Relaxed structures from a DFT study of Os vacancy in OsSi (Pm-3m)

They can include metastable forms and reference structures, such as a clean host or a free molecule. Learned potentials proposed many of the starting structures, and made any amorphous part.

A periodic cell (Os53Si54), relaxed in r2SCAN:
107
Lattice="8.8077 8.8077 0 8.8077 0 8.8077 8.8077 0 -8.8077" pbc="T T T"
Si 10.192 1.383 -7.426
Si 16.234 7.424 -7.426
Si 13.213 4.404 -7.35
Os 5.869 0 -5.869
Os 8.809 -0.001 -5.898
Os 8.809 2.94 -5.868
Os 11.741 2.932 -5.877
Os 14.684 5.875 -5.876
Si 7.333 1.476 -4.415
Si 10.285 1.476 -4.415
Si 13.213 1.459 -4.405
Si 10.268 4.403 -4.405
Si 13.213 4.404 -4.405
Si 16.157 4.403 -4.405
Si 13.213 7.348 -4.405
Si 16.14 7.331 -4.415
Si 19.093 7.331 -4.415
Os 2.942 0 -2.942
Os 5.876 -0.001 -2.935
Os 8.809 -0.001 -2.948
Os 11.742 0 -2.934
Os 5.875 2.934 -2.935
Os 8.809 2.932 -2.934
Os 11.743 2.934 -2.936
Os 14.684 2.932 -2.934
Os 8.809 5.867 -2.942
Os 11.742 5.875 -2.934
Os 14.683 5.873 -2.935
Os 17.617 5.874 -2.935
Si 4.396 1.476 -1.478
Si 7.338 1.47 -1.472
Si 10.28 1.47 -1.472
Si 13.222 1.476 -1.478
Si 7.333 4.413 -1.478
Si 10.286 4.413 -1.478
Si 13.213 4.404 -1.461
Si 16.14 4.394 -1.478
Si 19.093 4.394 -1.478
Si 13.203 7.331 -1.478
Si 16.146 7.336 -1.472
Si 19.088 7.336 -1.472
Si 22.03 7.331 -1.478
Si 16.234 1.383 -1.384
Si 10.192 7.425 -1.384
Os 2.913 0 -0.001
Os 5.863 0 -0.002
Os 8.809 0 -0.001
Os 11.756 0 -0.001
Os 14.705 0 -0.002
Os 2.942 2.94 -0.002
Os 5.876 2.933 -0.001
Os 8.809 2.946 -0.001
Os 11.742 2.933 -0.002
Os 14.676 2.94 -0.001
Os 17.617 2.911 -0.001
Os 5.868 5.867 -0.001
Os 8.809 5.896 -0.002
Os 11.749 5.867 -0.001
Os 14.684 5.874 -0.001
Os 17.617 5.861 -0.002
Os 20.55 5.874 -0.001
Si 16.234 1.382 1.381
Si 10.192 7.425 1.381
Si 4.396 1.476 1.475
Si 7.338 1.471 1.47
Si 10.28 1.47 1.47
Si 13.223 1.476 1.475
Si 7.333 4.413 1.475
Si 10.285 4.413 1.475
Si 13.213 4.404 1.458
Si 16.14 4.394 1.475
Si 19.093 4.394 1.475
Si 13.203 7.331 1.475
Si 16.146 7.336 1.47
Si 19.088 7.336 1.47
Si 22.03 7.331 1.475
Os 2.942 -0.001 2.939
Os 5.876 0 2.931
Os 8.809 -0.001 2.945
Os 11.742 -0.001 2.932
Os 5.874 2.934 2.933
Os 8.809 2.932 2.932
Os 11.743 2.934 2.933
Os 14.683 2.933 2.932
Os 8.809 5.867 2.939
Os 11.742 5.874 2.931
Os 14.682 5.873 2.933
Os 17.617 5.874 2.931
Os 20.551 5.873 2.933
Si 7.333 1.476 4.412
Si 10.285 1.476 4.412
Si 13.213 1.459 4.402
Si 10.268 4.403 4.402
Si 13.213 4.404 4.402
Si 16.157 4.404 4.402
Si 13.213 7.348 4.402
Si 16.14 7.331 4.412
Si 19.093 7.331 4.412
Os 5.868 -0.001 5.866
Os 8.809 0 5.895
Os 8.809 2.94 5.866
Os 11.742 2.932 5.873
Os 11.743 5.873 5.872
Os 14.684 5.874 5.874
Si 13.213 4.404 7.347
Si 10.192 1.382 7.423
Si 16.234 7.425 7.423
